Relaxed structures from a DFT study of interstitial H in amorphous InGaZnO4 of low density (5.24 g/cm³)

They can include metastable forms and reference structures, such as a clean host or a free molecule. Learned potentials proposed many of the starting structures, and made any amorphous part.

A periodic cell (Ga24HIn24O96Zn24, charge -1), relaxed in r2SCAN:
169
Lattice="13.4954 0 0 0 13.4954 0 0 0 13.4954" pbc="T T T"
Zn 11.769 1.707 0.101
O 9.964 9.591 0.078
O 9.791 1.559 0.175
O 4.699 11.103 0.175
O 4.505 0.994 0.348
Ga 6.005 7.761 0.279
In 8.933 13.178 0.342
O 1.972 12.593 0.459
Ga 0.723 5.983 0.644
O 2.518 6.333 0.631
O 12.804 10.382 0.637
O 13.006 0.236 0.693
O 6.054 5.954 0.743
O 2.011 9.568 0.709
Zn 8.506 2.792 0.812
O 0.599 4.153 0.935
Ga 11.079 10.533 1.135
O 10.627 12.288 1.119
Zn 2.137 2.961 1.213
Zn 8.899 8.35 1.211
Zn 3.044 11.087 1.227
In 5.823 12.499 1.184
O 4.638 8.054 1.507
Zn 0.393 9.109 1.582
O 3.736 3.745 1.748
In 4.191 5.768 1.792
O 13.401 7.121 1.828
Zn 1.088 0.03 1.945
O 7.832 12.486 1.947
O 11.859 2.101 2.121
O 10.22 7.53 2.328
Zn 13.097 3.536 2.412
In 11.686 13.484 2.422
In 4.441 1.902 2.456
O 8.802 3.147 2.649
Zn 11.661 6.39 2.607
O 2.1 1.512 2.667
O 8.469 9.392 2.939
O 6.065 10.836 2.881
O 5.029 13.484 2.865
O 11.469 4.52 2.965
Zn 4.846 9.273 2.97
O 11.238 10.234 3.008
O 6.03 3.079 3.101
O 3.397 10.776 3.238
Ga 7.892 11.103 3.174
Ga 10.482 2.712 3.268
O 13.322 12.532 3.27
O 0.426 9.528 3.539
O 10.163 0.793 3.561
Ga 10.102 8.867 3.584
O 4.443 5.847 3.797
Zn 0.568 7.475 3.928
Ga 12.772 10.885 3.93
Ga 7.584 2.77 3.978
O 0.344 3.562 4.232
In 4.856 11.969 4.239
O 2.347 7.853 4.262
Zn 2.204 9.796 4.443
O 12.479 6.593 4.512
O 8.991 11.759 4.524
In 1.819 2.261 4.623
Ga 8.976 0.086 4.758
O 3.874 2.564 4.753
In 5.186 4.224 4.75
O 5.102 8.627 4.841
In 12.117 4.464 5.02
O 7.673 1.303 5.081
O 10.499 3.121 5.087
O 10.32 8.424 5.321
O 7.189 3.969 5.39
In 3.836 7.039 5.413
O 6.373 11.175 5.608
O 12.306 11.026 5.697
Ga 6.214 9.395 6.02
Zn 10.494 11.614 5.951
O 4.336 12.958 6.013
O 2.143 10.637 6.243
O 2.064 1.025 6.278
Zn 4.2 1.385 6.261
H 1.349 5.95 6.301
In 11.875 7.323 6.397
O 9.924 13.473 6.403
O 4.696 5.389 6.478
Zn 10.465 1.888 6.607
O 7.581 8.399 6.771
Ga 9.331 8.867 6.804
Zn 2.499 12.539 6.813
O 0.052 8.389 6.9
O 11.991 5.252 6.951
O 12.267 2.262 7.096
In 7.303 2.933 7.143
O 3.078 7.782 7.262
In 0.175 10.505 7.316
Ga 1.35 7.132 7.363
O 9.62 10.574 7.37
In 5.692 11.947 7.437
O 5.412 2.065 7.592
In 0.536 1.279 7.719
O 1.021 3.399 7.811
O 5.475 9.717 7.766
Ga 12.742 3.881 7.912
O 10.519 7.924 7.876
In 3.346 9.735 7.891
O 0.817 12.626 7.903
O 8.936 2.044 8.013
Zn 8.806 13.48 8.049
Ga 5.12 5.303 8.246
O 3.769 11.883 8.392
Zn 6.783 8.078 8.548
O 6.953 13.136 8.465
O 6.832 4.539 8.553
O 1.557 9.736 8.929
O 12.323 10.933 8.878
Zn 1.885 4.578 9.006
O 0.894 6.287 8.969
Ga 10.516 10.819 8.984
O 5.413 6.915 9.141
O 3.816 4.484 9.232
O 9.923 12.516 9.322
In 5.671 1.161 9.432
O 8.375 7.183 9.492
O 13.339 1.052 9.67
O 12.193 3.811 9.663
Ga 10.118 7.819 9.666
Ga 7.814 5.439 9.89
In 0.081 12.443 9.934
Zn 8.89 2.415 10.046
O 9.217 4.325 10.248
Ga 3.656 12.138 10.235
Zn 10.921 5.046 10.311
O 9.893 9.562 10.26
Ga 12.158 2.137 10.511
O 11.486 6.849 10.468
O 10.457 1.455 10.679
O 7.265 1.575 10.689
O 5.205 13.024 10.717
In 0.158 6.818 10.791
Ga 1.806 9.771 10.751
O 3.589 10.376 10.842
O 2.282 13.197 10.794
O 1.805 4.05 10.941
O 4.417 2.129 11.041
Ga 3.638 3.796 10.973
Zn 5.165 6.62 11.002
Ga 10.435 13.121 10.977
O 6.887 10.545 11.239
Zn 7.067 12.484 11.238
O 0.65 11.011 11.361
O 6.971 5.803 11.472
O 1.633 8.114 11.541
O 12.13 12.757 11.528
O 9.1 12.22 11.929
In 8.691 9.991 12.016
Zn 5.178 10.173 12.031
O 4.522 4.979 12.057
O 12.537 2.782 12.2
O 4.87 8.103 12.266
In 5.976 1.621 12.429
Ga 0.663 3.661 12.365
O 0.068 5.604 12.435
In 2.858 0.565 12.582
Ga 6.231 4.812 12.818
O 1.792 2.265 12.982
In 13.49 12.006 13.063
O 6.946 13.385 13.068
O 6.956 3.23 13.324
In 3.008 8.132 13.254
O 7.564 8.533 13.397

A periodic cell (Ga24HIn24O96Zn24, charge -1), relaxed in HSE06:
169
Lattice="13.4954 0 0 0 13.4954 0 0 0 13.4954" pbc="T T T"
Zn 11.765 1.722 0.096
O 9.961 9.587 0.08
O 9.783 1.557 0.184
O 4.704 11.125 0.182
O 4.498 1.022 0.322
Ga 6.004 7.749 0.282
In 8.941 13.179 0.342
O 1.948 12.58 0.479
Ga 0.738 5.972 0.644
O 2.529 6.336 0.648
O 12.793 10.383 0.612
O 12.99 0.231 0.684
O 6.038 5.942 0.737
O 2.029 9.549 0.721
Zn 8.502 2.808 0.806
O 0.603 4.152 0.942
Ga 11.076 10.529 1.134
O 10.619 12.28 1.135
Zn 2.144 2.965 1.218
Zn 8.901 8.336 1.21
Zn 3.049 11.078 1.23
In 5.845 12.489 1.187
O 4.656 8.047 1.519
Zn 0.389 9.119 1.566
O 3.746 3.743 1.747
In 4.197 5.763 1.802
O 13.407 7.116 1.815
O 7.845 12.458 1.925
Zn 1.069 0.029 1.957
O 11.853 2.102 2.115
O 10.209 7.506 2.337
In 4.453 1.905 2.434
Zn 13.1 3.527 2.42
In 11.677 13.491 2.409
Zn 11.667 6.386 2.598
O 2.097 1.513 2.676
O 8.8 3.147 2.651
O 5.024 13.486 2.835
O 8.476 9.385 2.936
O 6.075 10.846 2.887
O 11.477 4.518 2.962
Zn 4.868 9.271 2.984
O 11.242 10.202 3
O 6.019 3.078 3.111
Ga 7.901 11.093 3.168
Ga 10.48 2.713 3.265
O 3.415 10.777 3.255
O 13.291 12.53 3.263
O 0.428 9.54 3.525
O 10.175 0.795 3.558
Ga 10.098 8.846 3.584
O 4.403 5.829 3.803
Zn 0.565 7.486 3.912
Ga 12.762 10.88 3.925
Ga 7.576 2.767 3.974
O 0.344 3.544 4.244
In 4.861 11.987 4.225
O 2.335 7.858 4.3
Zn 2.2 9.803 4.442
O 12.483 6.592 4.515
O 8.99 11.758 4.514
In 1.831 2.263 4.625
Ga 8.981 0.083 4.739
O 3.869 2.58 4.772
In 5.18 4.228 4.751
O 5.128 8.593 4.843
O 7.669 1.283 5.033
In 12.126 4.469 5.004
O 10.524 3.123 5.077
O 10.316 8.401 5.321
O 7.173 3.953 5.392
In 3.832 7.043 5.418
O 6.341 11.173 5.601
O 12.308 11.025 5.691
Ga 6.198 9.4 6.029
Zn 10.492 11.616 5.954
O 4.319 12.965 5.991
O 2.043 1.038 6.281
Zn 4.207 1.394 6.269
H 1.327 5.954 6.34
O 2.117 10.644 6.251
In 11.877 7.308 6.397
O 9.915 13.474 6.388
O 4.714 5.411 6.471
Zn 10.46 1.888 6.595
O 7.579 8.431 6.791
Ga 9.339 8.849 6.804
Zn 2.48 12.549 6.81
O 11.996 5.238 6.931
O 0.026 8.388 6.935
O 12.256 2.237 7.121
In 7.293 2.973 7.164
O 3.065 7.8 7.258
In 0.162 10.506 7.318
Ga 1.344 7.15 7.391
O 9.649 10.55 7.368
In 5.658 11.951 7.415
O 5.427 2.075 7.599
In 0.529 1.281 7.726
O 5.437 9.741 7.747
O 0.997 3.395 7.829
Ga 12.721 3.865 7.906
O 10.514 7.891 7.872
In 3.325 9.751 7.88
O 0.796 12.634 7.907
O 8.917 2.058 8
Zn 8.794 13.482 8.031
Ga 5.118 5.328 8.241
O 3.755 11.899 8.388
O 6.934 13.143 8.393
O 6.834 4.569 8.555
Zn 6.808 8.06 8.553
O 1.559 9.751 8.935
O 12.315 10.937 8.874
Zn 1.866 4.579 9.018
O 0.909 6.312 9.006
Ga 10.51 10.819 8.988
O 5.418 6.93 9.142
O 3.808 4.512 9.212
O 9.897 12.505 9.325
In 5.714 1.15 9.418
O 8.394 7.174 9.505
O 13.344 1.043 9.675
O 12.168 3.801 9.654
Ga 10.133 7.816 9.668
Ga 7.823 5.441 9.905
In 0.056 12.44 9.921
Zn 8.905 2.412 10.046
Ga 3.672 12.159 10.233
O 9.216 4.325 10.27
Zn 10.927 5.04 10.345
O 9.897 9.555 10.263
Ga 12.165 2.134 10.506
O 11.494 6.851 10.487
O 10.47 1.445 10.678
O 7.298 1.527 10.687
O 5.239 13.019 10.685
In 0.159 6.844 10.81
Ga 1.814 9.797 10.754
O 3.59 10.402 10.848
O 2.327 13.223 10.826
Ga 3.667 3.795 10.936
O 1.831 4.005 10.939
O 4.501 2.165 10.988
Zn 5.168 6.63 11.004
Ga 10.426 13.116 10.97
O 6.902 10.545 11.279
Zn 7.075 12.484 11.269
O 0.673 11.054 11.355
O 6.969 5.805 11.476
O 12.116 12.734 11.514
O 1.615 8.148 11.557
O 9.109 12.218 11.945
O 4.526 4.98 12.033
In 8.701 9.983 12.022
Zn 5.173 10.178 12.038
O 12.549 2.786 12.19
O 4.858 8.105 12.282
In 5.981 1.616 12.409
Ga 0.685 3.645 12.358
O 0.112 5.6 12.426
In 2.835 0.541 12.63
Ga 6.22 4.809 12.809
O 1.784 2.246 13.002
In 13.47 12.011 13.056
O 6.947 13.402 13.089
O 6.954 3.228 13.298
In 3.006 8.119 13.26
O 7.568 8.503 13.393

A periodic cell (Ga24HIn24O96Zn24, charge -1), relaxed in r2SCAN:
169
Lattice="13.4954 0 0 0 13.4954 0 0 0 13.4954" pbc="T T T"
O 9.734 1.552 0.034
Zn 11.718 1.681 0.03
O 9.967 9.605 0.034
O 4.69 11.072 0.169
O 4.518 0.987 0.348
Ga 6.015 7.776 0.262
In 8.929 13.162 0.283
O 1.999 12.619 0.464
O 12.817 10.391 0.576
O 13.062 0.277 0.656
Ga 0.737 5.917 0.743
O 6.07 5.971 0.713
O 2.521 6.31 0.696
O 2.003 9.577 0.68
Zn 8.502 2.786 0.778
O 0.586 4.102 1.046
O 10.666 12.327 1.047
Ga 11.088 10.563 1.067
In 5.826 12.478 1.141
Zn 2.176 2.978 1.246
Zn 8.93 8.343 1.17
Zn 3.042 11.087 1.238
O 4.646 8.06 1.501
Zn 0.379 9.109 1.544
O 3.768 3.766 1.801
In 4.244 5.763 1.82
O 13.397 7.117 1.85
O 7.845 12.381 1.857
Zn 1.139 0.127 1.96
O 11.726 2.098 1.99
O 10.273 7.521 2.279
In 11.72 0.012 2.381
In 4.457 1.881 2.508
Zn 13.08 3.38 2.47
O 8.798 3.108 2.609
Zn 11.65 6.323 2.633
O 2.142 1.598 2.716
O 5.064 13.439 2.836
O 8.485 9.338 2.921
O 11.234 10.238 2.938
O 6.07 10.778 2.904
O 6.073 3.121 2.996
O 11.46 4.474 2.991
Zn 4.834 9.237 3.003
Ga 7.897 11.048 3.129
O 3.394 10.758 3.245
O 13.351 12.517 3.183
Ga 10.456 2.683 3.266
Ga 10.136 8.848 3.541
O 0.421 9.514 3.518
O 10.197 0.757 3.57
O 4.663 5.956 3.792
Ga 12.771 10.895 3.833
Ga 7.57 2.765 3.943
Zn 0.564 7.446 3.858
In 4.879 11.953 4.231
O 13.42 2.962 4.327
O 2.331 7.812 4.259
Zn 2.2 9.763 4.429
O 12.542 6.504 4.531
O 8.971 11.743 4.474
Ga 8.951 0.075 4.718
O 4.092 2.415 4.696
In 1.946 2.683 4.683
In 5.176 4.213 4.696
H 2.249 4.467 4.852
O 4.993 8.682 4.927
O 7.629 1.27 5.013
In 12.063 4.353 5.046
O 10.357 3.104 5.094
O 10.37 8.406 5.284
O 7.167 3.946 5.371
In 3.794 6.985 5.416
O 12.261 11.088 5.588
O 6.397 11.182 5.629
Zn 10.432 11.606 5.887
Ga 6.233 9.398 6.012
O 4.327 12.901 6.026
O 2.111 10.634 6.249
O 2.115 1.151 6.271
Zn 4.197 1.347 6.267
In 11.913 7.286 6.372
O 9.862 13.45 6.386
O 4.674 5.367 6.469
Zn 10.411 1.861 6.593
O 7.603 8.388 6.74
Ga 9.365 8.827 6.768
Zn 2.495 12.597 6.777
O 11.947 5.244 6.938
O 0.006 8.475 6.907
In 7.277 2.924 7.12
O 12.169 2.27 7.203
In 0.094 10.644 7.163
O 2.983 7.76 7.253
O 9.668 10.533 7.337
In 5.701 11.948 7.454
In 0.534 1.354 7.617
O 5.423 2.002 7.602
O 0.956 3.509 7.753
O 5.511 9.711 7.774
In 3.41 9.76 7.808
O 0.814 12.644 7.835
Ga 12.67 3.904 7.946
O 10.541 7.881 7.853
O 8.879 2.009 8.016
Ga 1.311 7.788 8
Zn 8.786 13.45 8.053
Ga 5.101 5.303 8.234
O 3.734 11.842 8.4
O 6.803 4.527 8.542
Zn 6.806 8.051 8.523
O 6.959 13.055 8.577
O 12.377 10.929 8.84
O 1.621 9.425 8.947
Ga 10.559 10.801 8.948
Zn 1.867 4.624 8.961
O 0.817 6.353 9.005
O 5.396 6.928 9.11
O 3.781 4.511 9.227
O 9.982 12.502 9.276
In 5.642 1.161 9.455
O 8.384 7.155 9.461
O 13.406 1.095 9.6
Ga 10.124 7.8 9.644
O 12.208 3.865 9.717
Ga 7.794 5.42 9.873
In 0.121 12.492 9.902
Zn 8.877 2.369 10.043
O 9.176 4.286 10.25
O 9.912 9.55 10.222
Ga 3.619 12.125 10.246
Zn 10.86 5.024 10.355
Ga 12.194 2.135 10.464
O 11.458 6.822 10.507
O 10.494 1.447 10.611
O 7.267 1.5 10.695
O 5.143 13.031 10.731
Ga 1.812 9.7 10.808
O 3.562 10.359 10.837
O 2.248 13.197 10.804
O 1.761 4.123 10.911
In 0.109 6.724 10.905
Ga 10.472 13.116 10.937
O 4.416 2.164 11.041
Ga 3.597 3.819 10.975
Zn 5.149 6.641 10.98
Zn 7.074 12.521 11.136
O 6.879 10.57 11.207
O 0.661 10.99 11.293
O 6.947 5.818 11.44
O 12.181 12.787 11.49
O 1.606 8.046 11.59
O 9.127 12.217 11.868
O 4.497 5.008 12.041
In 8.687 10.009 11.974
Zn 5.182 10.177 12.017
O 12.582 2.726 12.168
O 4.857 8.111 12.261
In 5.979 1.618 12.44
Ga 0.672 3.644 12.366
O 0.042 5.535 12.542
In 2.877 0.588 12.581
Ga 6.213 4.825 12.791
O 1.91 2.361 12.954
In 0.048 12.03 13.04
O 6.938 13.355 13.022
O 6.969 3.249 13.26
In 3.02 8.098 13.308
O 7.574 8.545 13.37

A periodic cell (Ga24HIn24O96Zn24, charge -1), relaxed in HSE06:
169
Lattice="13.4954 0 0 0 13.4954 0 0 0 13.4954" pbc="T T T"
Zn 11.721 1.701 0.029
O 9.967 9.597 0.033
O 9.734 1.549 0.055
O 4.696 11.101 0.181
O 4.511 0.983 0.316
Ga 6.019 7.761 0.265
In 8.936 13.167 0.291
O 1.966 12.601 0.49
O 12.804 10.391 0.56
O 13.038 0.267 0.652
Ga 0.758 5.908 0.734
O 6.06 5.955 0.705
O 2.539 6.31 0.712
O 2.023 9.559 0.699
Zn 8.496 2.8 0.767
O 0.596 4.107 1.051
Ga 11.082 10.554 1.071
O 10.648 12.311 1.075
In 5.834 12.496 1.139
Zn 2.172 2.968 1.249
Zn 8.93 8.33 1.165
Zn 3.048 11.081 1.245
O 4.666 8.05 1.508
Zn 0.377 9.119 1.53
O 3.789 3.74 1.747
In 4.256 5.732 1.817
O 13.406 7.109 1.829
O 7.844 12.374 1.841
Zn 1.117 0.12 1.981
O 11.728 2.1 1.994
O 10.252 7.5 2.289
In 11.705 0.018 2.369
In 4.457 1.893 2.519
Zn 13.071 3.392 2.468
O 8.791 3.107 2.606
Zn 11.657 6.328 2.614
O 2.133 1.6 2.73
O 5.048 13.449 2.815
O 8.488 9.341 2.911
O 11.238 10.204 2.933
O 6.075 10.795 2.904
O 6.06 3.136 3.011
O 11.451 4.481 2.979
Zn 4.858 9.239 3.007
Ga 7.899 11.049 3.117
O 13.315 12.52 3.186
Ga 10.45 2.689 3.258
O 3.409 10.758 3.265
Ga 10.123 8.83 3.542
O 0.422 9.527 3.504
O 10.205 0.764 3.565
O 4.597 5.915 3.791
Zn 0.559 7.455 3.837
Ga 12.757 10.891 3.828
Ga 7.561 2.763 3.938
In 4.885 11.97 4.216
O 13.435 3.011 4.327
O 2.311 7.817 4.302
Zn 2.195 9.768 4.431
O 12.536 6.517 4.53
O 8.969 11.746 4.46
Ga 8.952 0.075 4.694
O 4.092 2.421 4.697
In 1.943 2.674 4.699
In 5.175 4.213 4.714
H 2.262 4.44 4.91
O 5.029 8.635 4.912
O 7.616 1.245 4.953
In 12.057 4.373 5.022
O 10.375 3.112 5.082
O 10.361 8.389 5.285
O 7.161 3.928 5.379
In 3.79 6.988 5.415
O 12.256 11.085 5.582
O 6.367 11.172 5.616
Zn 10.422 11.61 5.885
Ga 6.219 9.395 6.013
O 4.312 12.902 6.008
O 2.106 1.157 6.287
Zn 4.209 1.351 6.269
O 2.082 10.636 6.262
In 11.917 7.282 6.373
O 9.853 13.456 6.367
O 4.702 5.399 6.463
Zn 10.415 1.863 6.577
O 7.603 8.415 6.757
Ga 9.372 8.813 6.771
Zn 2.48 12.601 6.776
O 11.965 5.237 6.916
O 13.476 8.477 6.955
In 7.272 2.966 7.149
O 12.173 2.243 7.208
O 2.967 7.774 7.249
In 0.073 10.651 7.159
O 9.696 10.513 7.334
In 5.669 11.941 7.427
In 0.535 1.355 7.635
O 5.433 2.028 7.606
O 5.473 9.728 7.748
O 0.94 3.501 7.779
In 3.386 9.769 7.806
O 0.796 12.646 7.841
Ga 12.655 3.886 7.929
O 10.537 7.854 7.852
O 8.87 2.026 8.004
Ga 1.31 7.796 8.02
Zn 8.777 13.457 8.032
Ga 5.102 5.334 8.231
O 3.722 11.845 8.397
O 6.808 4.561 8.547
Zn 6.831 8.033 8.523
O 6.936 13.075 8.477
O 12.37 10.939 8.837
Zn 1.845 4.629 8.982
O 1.639 9.42 8.974
Ga 10.554 10.803 8.952
O 0.827 6.379 9.052
O 5.403 6.948 9.114
O 3.774 4.548 9.202
O 9.95 12.491 9.283
In 5.687 1.146 9.43
O 8.405 7.149 9.473
O 13.407 1.082 9.608
Ga 10.139 7.8 9.647
O 12.176 3.844 9.693
Ga 7.807 5.423 9.889
In 0.11 12.486 9.899
Zn 8.891 2.365 10.045
O 9.918 9.546 10.224
Ga 3.636 12.142 10.244
O 9.178 4.286 10.273
Zn 10.873 5.016 10.386
Ga 12.197 2.13 10.459
O 11.462 6.826 10.53
O 10.504 1.433 10.616
O 7.298 1.444 10.689
O 5.176 13.026 10.693
Ga 1.827 9.72 10.826
O 2.282 13.209 10.832
Ga 3.638 3.819 10.928
O 1.799 4.058 10.907
In 0.102 6.775 10.932
O 3.567 10.385 10.855
Ga 10.465 13.108 10.933
O 4.502 2.2 10.98
Zn 5.158 6.655 10.984
O 6.898 10.58 11.247
Zn 7.083 12.531 11.185
O 0.677 11.019 11.296
O 6.952 5.824 11.445
O 12.171 12.764 11.477
O 1.59 8.081 11.624
O 9.141 12.214 11.894
O 4.507 5.009 12.013
In 8.699 10.006 11.98
Zn 5.184 10.186 12.032
O 12.584 2.741 12.155
O 4.851 8.116 12.277
In 5.972 1.614 12.415
Ga 0.695 3.622 12.35
O 0.098 5.529 12.521
In 2.845 0.551 12.631
Ga 6.207 4.819 12.778
O 1.872 2.312 12.977
In 0.023 12.032 13.038
O 6.946 13.384 13.044
O 6.964 3.242 13.231
In 3.032 8.089 13.331
O 7.578 8.517 13.362

A periodic cell (Ga24HIn24O96Zn24, charge -1), relaxed in r2SCAN:
169
Lattice="13.4954 0 0 0 13.4954 0 0 0 13.4954" pbc="T T T"
In 3.169 8.309 0.029
Zn 11.813 1.679 0.095
O 10 9.603 0.082
O 9.885 1.553 0.244
Ga 6.089 7.739 0.237
O 4.643 11.227 0.177
In 8.936 13.222 0.305
O 4.522 1.018 0.396
O 1.975 12.57 0.421
Ga 0.819 6.052 0.631
O 2.623 6.35 0.606
O 13.006 0.21 0.664
O 0.634 4.187 0.748
O 5.985 5.929 0.657
O 12.835 10.404 0.661
Zn 8.66 2.865 0.836
O 2.12 9.57 1.143
Ga 11.095 10.559 1.131
O 10.61 12.301 1.128
In 5.811 12.627 1.131
Zn 2.229 2.938 1.161
Zn 8.994 8.304 1.194
Zn 3.061 11.199 1.363
O 4.787 8.067 1.568
Zn 0.368 9.12 1.632
O 13.444 7.11 1.837
O 7.812 12.448 1.842
Zn 1.086 0.034 1.89
In 4.24 5.763 1.853
O 11.962 2.115 2.139
O 3.576 3.804 2.066
Zn 13.199 3.572 2.335
In 11.69 0.004 2.405
O 10.271 7.521 2.366
In 4.452 1.918 2.51
O 2.111 1.47 2.641
Zn 11.708 6.393 2.626
O 8.877 3.23 2.679
O 5.106 0.025 2.901
O 11.579 4.526 2.937
O 8.505 9.386 2.909
O 6.088 10.83 2.913
Zn 4.87 9.293 3.034
O 11.245 10.239 3
O 6.048 3.145 3.051
Ga 7.913 11.098 3.1
O 13.331 12.545 3.247
Ga 10.556 2.744 3.265
O 3.433 10.838 3.348
O 10.183 0.841 3.538
Ga 10.122 8.871 3.602
O 0.4 9.521 3.624
O 4.619 5.949 3.836
Ga 12.762 10.914 3.907
Ga 7.6 2.851 3.951
Zn 0.561 7.491 3.96
O 0.463 3.636 4.165
O 2.352 7.81 4.235
In 4.942 12.003 4.267
Zn 2.219 9.774 4.433
O 8.981 11.81 4.45
In 1.84 2.228 4.574
O 12.502 6.601 4.564
Ga 8.977 0.135 4.719
O 3.903 2.515 4.741
In 5.155 4.222 4.754
O 4.995 8.703 4.94
O 7.688 1.365 5.037
In 12.221 4.459 5.007
O 10.573 3.168 5.08
O 10.354 8.432 5.343
O 7.152 3.993 5.394
In 3.801 7.031 5.452
O 12.247 11.095 5.656
O 6.42 11.203 5.655
Zn 10.404 11.608 5.91
Ga 6.237 9.422 6.019
O 4.337 12.947 6.038
O 2.038 1.008 6.251
Zn 4.209 1.369 6.267
O 2.068 10.6 6.279
O 9.919 0 6.361
O 4.459 5.276 6.5
In 11.859 7.296 6.466
Zn 10.46 1.917 6.584
O 7.564 8.362 6.71
Ga 9.313 8.812 6.817
Zn 2.492 12.519 6.77
O 12.161 5.251 6.943
O 12.286 2.25 7.041
In 7.286 2.911 7.131
O 13.475 8.406 7.058
O 2.929 7.787 7.223
In 0.076 10.579 7.218
O 9.63 10.532 7.345
In 5.703 11.949 7.48
O 5.397 2.06 7.586
In 0.513 1.245 7.691
In 3.395 9.723 7.848
O 5.51 9.725 7.789
O 0.992 3.363 7.863
O 10.419 7.809 7.91
O 0.812 12.598 7.895
Zn 8.845 0.016 8.033
O 8.953 2.073 7.999
Ga 12.705 3.835 7.953
Ga 1.311 7.71 8.125
Ga 5.069 5.248 8.232
O 3.709 11.813 8.339
O 6.797 4.571 8.448
O 6.987 13.201 8.377
Zn 6.706 8.061 8.503
Zn 2.021 4.51 8.88
O 12.325 10.923 8.854
O 5.252 6.937 8.972
O 1.643 9.367 9.033
Ga 10.504 10.789 8.968
O 1.172 6.25 9.175
O 3.89 4.263 9.29
O 9.957 12.511 9.283
In 5.635 1.088 9.411
O 8.176 7.218 9.518
O 13.281 1.054 9.641
O 11.969 3.748 9.613
Ga 9.96 7.765 9.73
Ga 7.652 5.459 9.878
In 0.056 12.446 9.929
Zn 8.804 2.458 10.062
O 9.805 9.571 10.211
Ga 3.624 12.095 10.182
O 9.037 4.356 10.301
Zn 10.798 5.058 10.327
Ga 12.056 2.109 10.48
O 5.26 12.826 10.542
O 10.362 1.442 10.701
O 7.107 1.766 10.659
O 11.073 6.811 10.744
O 3.584 10.361 10.816
O 2.228 13.103 10.773
O 4.191 1.735 10.946
Zn 4.794 6.793 10.865
Ga 1.824 9.724 10.877
Ga 3.697 3.516 10.998
Ga 10.407 13.101 10.958
O 1.88 4.044 11.08
In 2.201 6.371 11.09
O 6.462 5.742 11.268
O 0.603 10.968 11.312
Zn 7.024 12.476 11.349
O 6.892 10.553 11.37
O 12.114 12.77 11.516
O 9.083 12.225 11.925
H 13.034 6.436 11.969
O 1.742 8.283 11.954
In 8.714 9.95 12.022
Zn 5.147 10.228 12.058
O 12.531 2.768 12.159
O 0.29 5.918 12.312
O 4.933 8.226 12.332
Ga 0.713 3.433 12.387
In 2.956 0.47 12.531
In 5.925 1.859 12.462
O 4.71 3.799 12.489
Ga 6.251 4.763 12.782
O 6.941 0.065 13.028
O 1.775 2.077 13.049
In 0.004 11.995 13.026
O 7.271 3.323 13.223
O 7.71 8.352 13.332
